Relaxed structures: I4/mcm Zr2Si(001) on Im-3m W(100)

1 cell of Zr2Si(001) on 4 of W(100), with [010] along [001]; the film is strained by −4.6% and −4.6% in the plane and +4.1% along its normal. The learned potential PET-MAD placed the film on the substrate, for up to three pairs of terminations. DFT then relaxed up to 6 Å on each side of the interface, with the rest of the substrate held and the rest of the film rigid, and the same atoms of each slab alone.

The interface (10 Si, 32 W and 20 Zr atoms), relaxed in r2SCAN+rVV10:
62
Lattice="6.3177 0 0 0 6.3177 0 0 0 38.4" pbc="T T F"
W 1.586 1.579 6.668
W 4.745 1.579 6.668
W 1.586 4.738 6.668
W 4.745 4.738 6.668
W 0.002 0.001 8.063
W 3.161 0.001 8.063
W 0.002 3.159 8.063
W 3.161 3.159 8.063
W 1.58 1.579 9.713
W 4.739 1.579 9.713
W 1.58 4.738 9.713
W 4.739 4.738 9.713
W 0 0 11.257
W 3.159 0 11.257
W 0 3.159 11.257
W 3.159 3.159 11.257
W 1.581 1.582 12.858
W 4.741 1.577 12.858
W 1.577 4.741 12.858
W 4.736 4.736 12.858
W 0 0.001 14.402
W 3.159 0.001 14.409
W 0 3.159 14.412
W 3.159 3.159 14.402
W 1.557 1.56 16.026
W 4.717 1.602 16.026
W 1.599 4.718 16.026
W 4.76 4.76 16.026
W 6.317 0.002 17.529
W 3.158 3.16 17.529
W 3.158 0.002 17.558
W 6.317 3.16 17.572
Zr 1.397 1.39 19.428
Zr 4.546 1.763 19.428
Zr 1.77 4.559 19.428
Zr 4.919 4.932 19.428
Si 6.317 3.161 21.02
Si 3.158 0.002 21.073
Zr 5.353 0.988 22.438
Zr 2.171 2.197 22.438
Zr 4.144 4.124 22.438
Zr 0.962 5.334 22.439
Si 3.157 0.002 23.732
Si 6.316 3.161 23.809
Zr 1.01 0.974 25.132
Zr 4.126 2.15 25.127
Zr 2.188 4.172 25.133
Zr 5.307 5.35 25.131
Si 6.314 3.161 26.444
Si 3.158 0.003 26.568
Zr 5.342 0.997 27.89
Zr 2.164 2.188 27.889
Zr 4.152 4.137 27.891
Zr 0.973 5.326 27.888
Si 3.156 0.005 29.238
Si 6.317 3.162 29.266
Zr 1.029 1.031 30.621
Zr 4.182 2.135 30.62
Zr 2.132 4.191 30.619
Zr 5.289 5.297 30.616
Si 3.159 0.004 31.798
Si 6.314 3.166 31.797

The strained slab of I4/mcm Zr2Si(001) alone (10 Si and 20 Zr atoms), relaxed in r2SCAN+rVV10:
30
Lattice="6.3177 0 0 0 6.3177 0 0 0 25.6" pbc="T T F"
Zr 1.039 1.037 6.722
Zr 4.189 2.12 6.722
Zr 2.123 4.204 6.722
Zr 5.273 5.288 6.722
Si 6.315 3.162 8.049
Si 3.156 0.004 8.083
Zr 5.34 0.995 9.427
Zr 2.164 2.187 9.427
Zr 4.148 4.138 9.426
Zr 0.972 5.329 9.426
Si 3.156 0.003 10.754
Si 6.315 3.163 10.823
Zr 1.008 0.975 12.181
Zr 4.125 2.151 12.176
Zr 2.186 4.174 12.181
Zr 5.306 5.351 12.18
Si 6.313 3.162 13.493
Si 3.157 0.005 13.616
Zr 5.34 0.998 14.938
Zr 2.163 2.189 14.938
Zr 4.15 4.138 14.939
Zr 0.971 5.327 14.937
Si 3.155 0.006 16.286
Si 6.315 3.164 16.314
Zr 1.027 1.032 17.67
Zr 4.181 2.136 17.668
Zr 2.13 4.193 17.668
Zr 5.287 5.298 17.665
Si 3.157 0.005 18.846
Si 6.312 3.168 18.845

The interface (10 Si, 32 W and 20 Zr atoms), relaxed in r2SCAN+rVV10:
62
Lattice="6.3177 0 0 0 6.3177 0 0 0 38.4" pbc="T T F"
W 1.586 1.579 6.985
W 4.745 1.579 6.985
W 1.586 4.738 6.985
W 4.745 4.738 6.985
W 0.002 0.001 8.38
W 3.161 0.001 8.38
W 0.002 3.159 8.38
W 3.161 3.159 8.38
W 1.58 1.579 10.03
W 4.739 1.579 10.03
W 1.58 4.738 10.03
W 4.739 4.738 10.03
W 0 0 11.574
W 3.159 0 11.574
W 0 3.159 11.574
W 3.159 3.159 11.574
W 1.579 1.579 13.175
W 4.738 1.579 13.175
W 1.579 4.738 13.175
W 4.738 4.738 13.174
W 6.314 0.004 14.727
W 0.004 3.162 14.727
W 3.162 3.155 14.727
W 3.155 6.314 14.727
W 1.579 1.58 16.315
W 4.738 1.58 16.328
W 1.579 4.739 16.328
W 4.738 4.739 16.315
W 6.221 0.093 17.866
W 3.256 3.067 17.866
W 0.092 3.256 17.866
W 3.067 6.221 17.866
Si 1.58 1.58 19.075
Si 4.739 4.739 19.096
Zr 3.762 0.617 20.561
Zr 5.716 2.543 20.561
Zr 2.543 3.762 20.561
Zr 0.616 5.716 20.561
Si 1.58 1.58 21.948
Si 4.739 4.739 21.899
Zr 5.709 0.584 23.274
Zr 3.768 2.577 23.274
Zr 0.583 3.768 23.274
Zr 2.577 5.71 23.274
Si 1.578 1.58 24.58
Si 4.74 4.74 24.704
Zr 3.73 0.61 26.018
Zr 5.75 2.551 26.019
Zr 2.549 3.728 26.014
Zr 0.61 5.75 26.02
Si 4.738 4.739 27.345
Si 1.581 1.581 27.454
Zr 5.721 0.57 28.767
Zr 3.757 2.592 28.766
Zr 0.57 3.758 28.767
Zr 2.59 5.722 28.767
Si 1.58 1.582 30.068
Si 4.738 4.74 30.136
Zr 3.725 0.588 31.441
Zr 5.75 2.574 31.438
Zr 2.574 3.729 31.44
Zr 0.58 5.754 31.44

The strained slab of I4/mcm Zr2Si(001) alone (10 Si and 20 Zr atoms), relaxed in r2SCAN+rVV10:
30
Lattice="6.3177 0 0 0 6.3177 0 0 0 25.6" pbc="T T F"
Si 1.58 1.578 6.748
Si 4.739 4.736 6.752
Zr 3.728 0.573 7.933
Zr 5.749 2.582 7.933
Zr 2.584 3.726 7.934
Zr 0.576 5.747 7.933
Si 1.58 1.577 9.29
Si 4.739 4.737 9.253
Zr 5.709 0.583 10.66
Zr 3.768 2.572 10.66
Zr 0.586 3.766 10.66
Zr 2.575 5.707 10.66
Si 1.578 1.577 11.984
Si 4.74 4.737 12.107
Zr 3.73 0.607 13.421
Zr 5.75 2.549 13.423
Zr 2.549 3.725 13.418
Zr 0.611 5.747 13.423
Si 4.738 4.737 14.748
Si 1.582 1.578 14.857
Zr 5.721 0.568 16.17
Zr 3.757 2.589 16.169
Zr 0.571 3.755 16.17
Zr 2.59 5.719 16.17
Si 1.58 1.579 17.472
Si 4.739 4.738 17.54
Zr 3.725 0.585 18.844
Zr 5.75 2.571 18.841
Zr 2.574 3.727 18.844
Zr 0.58 5.751 18.843

The interface (10 Si, 32 W and 20 Zr atoms), relaxed in r2SCAN+rVV10:
62
Lattice="6.3177 0 0 0 6.3177 0 0 0 40.32" pbc="T T F"
W 1.586 1.579 7.367
W 4.745 1.579 7.367
W 1.586 4.738 7.367
W 4.745 4.738 7.367
W 0.002 0.001 8.762
W 3.161 0.001 8.762
W 0.002 3.159 8.762
W 3.161 3.159 8.762
W 1.58 1.579 10.412
W 4.739 1.579 10.412
W 1.58 4.738 10.412
W 4.739 4.738 10.412
W 0 0 11.956
W 3.159 0 11.956
W 0 3.159 11.956
W 3.159 3.159 11.956
W 1.58 1.579 13.536
W 4.739 4.738 13.536
W 4.739 1.58 13.571
W 1.58 4.738 13.56
W 3.152 0.007 15.11
W 0.008 3.152 15.111
W 3.167 3.167 15.11
W 6.311 6.31 15.11
W 1.58 1.579 16.627
W 4.739 4.739 16.629
W 4.739 1.58 16.786
W 1.58 4.739 16.753
W 2.838 0.247 18.367
W 0.323 2.913 18.366
W 3.403 3.477 18.364
W 6.076 6.001 18.364
Si 4.74 1.581 19.5
Zr 0.652 0.57 20.848
Zr 5.752 3.809 20.849
Zr 3.73 5.67 20.848
Zr 2.512 2.592 20.85
Si 4.742 1.581 22.196
Si 1.582 4.74 22.296
Zr 2.572 0.614 23.618
Zr 0.593 2.548 23.619
Zr 3.775 3.75 23.618
Zr 5.708 5.729 23.618
Si 4.741 1.58 24.972
Si 1.583 4.74 24.978
Zr 0.573 0.611 26.347
Zr 2.593 2.552 26.349
Zr 5.71 3.729 26.344
Zr 3.772 5.751 26.349
Si 4.742 1.581 27.74
Si 1.581 4.741 27.706
Zr 2.574 0.596 29.104
Zr 0.59 2.57 29.105
Zr 3.755 3.748 29.105
Zr 5.728 5.733 29.106
Si 1.583 4.743 30.411
Si 4.741 1.583 30.494
Zr 0.589 0.529 31.802
Zr 2.572 2.636 31.794
Zr 5.794 3.752 31.797
Zr 3.685 5.733 31.802
Si 4.739 1.587 32.998

The strained slab of I4/mcm Zr2Si(001) alone (10 Si and 20 Zr atoms), relaxed in r2SCAN+rVV10:
30
Lattice="6.3177 0 0 0 6.3177 0 0 0 26.88" pbc="T T F"
Si 4.745 1.582 6.738
Zr 0.596 0.522 7.979
Zr 2.575 2.638 7.982
Zr 5.803 3.75 7.981
Zr 3.686 5.729 7.979
Si 4.745 1.58 9.26
Si 1.586 4.74 9.346
Zr 2.583 0.601 10.677
Zr 0.589 2.561 10.676
Zr 3.764 3.742 10.676
Zr 5.725 5.736 10.677
Si 4.745 1.58 12.049
Si 1.586 4.74 12.066
Zr 0.577 0.61 13.437
Zr 2.597 2.552 13.438
Zr 5.714 3.728 13.433
Zr 3.775 5.75 13.439
Si 4.746 1.581 14.83
Si 1.585 4.74 14.795
Zr 2.578 0.596 16.194
Zr 0.594 2.569 16.195
Zr 3.759 3.748 16.195
Zr 5.732 5.732 16.196
Si 1.587 4.743 17.501
Si 4.745 1.582 17.584
Zr 0.593 0.529 18.891
Zr 2.576 2.635 18.883
Zr 5.797 3.751 18.887
Zr 3.689 5.732 18.891
Si 4.743 1.587 20.088
